Relaxed crystal structures

Ti3O5 (Cmcm), relaxed in r2SCAN+U:
{"group": "Cmcm", "cell": {"a": 3.76, "b": 9.893, "c": 10.068}, "sites": [["Ti", "4c", 0, 0.2018, 0.25], ["Ti", "8f", 0, 0.1275, 0.5601], ["O", "4c", 0, 0.7815, 0.25], ["O", "8f", 0, 0.0531, 0.1209], ["O", "8f", 0, 0.3188, 0.065]]}

Ti2O3 (R-3c), relaxed in r2SCANh:
{"group": "R-3c", "cell": {"a": 5.157, "c": 13.549}, "sites": [["Ti", "12c", 0, 0, 0.3452], ["O", "18e", 0.3133, 0, 0.25]]}

Ti3O5 (C2/m), relaxed in r2SCAN+U:
{"group": "I2/m", "cell": {"a": 6.226, "b": 4.034, "c": 7.115, "beta": 90}, "sites": [["Ti", "2a", 0, 0, 0], ["Ti", "4i", 0.4427, 0, 0.2063], ["O", "2b", 0, 0.5, 0], ["O", "4i", 0.3043, 0, 0.9342], ["O", "4i", 0.1104, 0, 0.2601]]}

TiO (C2/m), relaxed in r2SCAN+U:
{"group": "C2/m", "cell": {"a": 9.487, "b": 4.188, "c": 5.884, "beta": 107.87}, "sites": [["Ti", "2c", 0, 0, 0.5], ["Ti", "4i", 0.3375, 0, 0.1697], ["Ti", "4i", 0.3565, 0, 0.6693], ["O", "2b", 0, 0.5, 0], ["O", "4i", 0.1753, 0, 0.8234], ["O", "4i", 0.1778, 0, 0.3497]]}

Ti4O7 (P1), relaxed in r2SCAN+U:
{"group": "P1", "cell": {"a": 5.651, "b": 6.948, "c": 7.137, "alpha": 63.93, "beta": 71.26, "gamma": 75.49}, "sites": [["Ti", "1a", 0, 0, 0], ["Ti", "1a", 0.0019, 0.9983, 0.5056], ["Ti", "1a", 0.0876, 0.5311, 0.334], ["Ti", "1a", 0.1042, 0.5248, 0.8341], ["Ti", "1a", 0.4652, 0.7335, 0.351], ["Ti", "1a", 0.4861, 0.7198, 0.8498], ["Ti", "1a", 0.5522, 0.2502, 0.6911], ["Ti", "1a", 0.5695, 0.2663, 0.1851], ["O", "1a", 0.0874, 0.6773, 0.0304], ["O", "1a", 0.1194, 0.8453, 0.2877], ["O", "1a", 0.1999, 0.2548, 0.3262], ["O", "1a", 0.2588, 0.4584, 0.567], ["O", "1a", 0.3143, 0.7944, 0.608], ["O", "1a", 0.3719, 0.0201, 0.852], ["O", "1a", 0.4607, 0.402, 0.8905], ["O", "1a", 0.4905, 0.5708, 0.1686], ["O", "1a", 0.6283, 0.9741, 0.1854], ["O", "1a", 0.6701, 0.1694, 0.4396], ["O", "1a", 0.7459, 0.5342, 0.4554], ["O", "1a", 0.826, 0.7398, 0.7142], ["O", "1a", 0.8761, 0.1113, 0.745], ["O", "1a", 0.9117, 0.2972, 0.0151]]}
